Relaxed structures from a DFT study of gaseous TiH3(SH); name: trihydrido(sulfanyl)titanium

They can include metastable forms and fragments. An ion may have rearranged or come apart. Learned potentials proposed many of the starting structures.

The neutral form of TiH3(SH) (4 H, 1 S and 1 Ti atoms, singlet), relaxed in ωB97X-D3(BJ):
6
pbc="F F F"
Ti 0.48 -0.081 0.108
H 1.489 -0.767 -1.055
H 0.548 1.608 0.04
H 0.943 -0.635 1.631
S -1.631 -0.727 -0.288
H -1.828 0.603 -0.436

The cation of TiH3(SH) (4 H, 1 S and 1 Ti atoms, charge +1, doublet), relaxed in ωB97X-D3(BJ):
6
pbc="F F F"
Ti 0.321 0.092 -0.801
H 1.553 -1.016 -0.657
H 0.85 1.061 0.953
H 1.124 0.35 1.055
S -1.637 -0.845 -0.389
H -2.21 0.358 -0.162

The anion of TiH3(SH) (4 H, 1 S and 1 Ti atoms, charge -1, doublet), relaxed in ωB97X-D3(BJ):
6
pbc="F F F"
Ti 0.393 -0.12 0.356
H 1.416 -1.054 -0.78
H 0.938 1.563 0.634
H 0.56 -0.943 1.936
S -1.831 -0.054 -0.516
H -1.476 0.608 -1.63

The neutral form of TiH2(SH) (3 H, 1 S and 1 Ti atoms, doublet), relaxed in ωB97X-D3(BJ):
5
pbc="F F F"
Ti -0.501 -0.314 0.197
H -1.185 -1.725 0.93
H -1.448 1.121 0.013
S 1.681 -0.2 -0.487
H 1.453 1.119 -0.653

The cation of TiH2(SH) (3 H, 1 S and 1 Ti atoms, charge +1, triplet), relaxed in ωB97X-D3(BJ):
5
pbc="F F F"
Ti 0.046 0.647 -0.856
H -1.634 -0.027 0.22
H -1.916 0.635 -0.039
S 1.259 -0.391 0.731
H 2.245 -0.863 -0.056
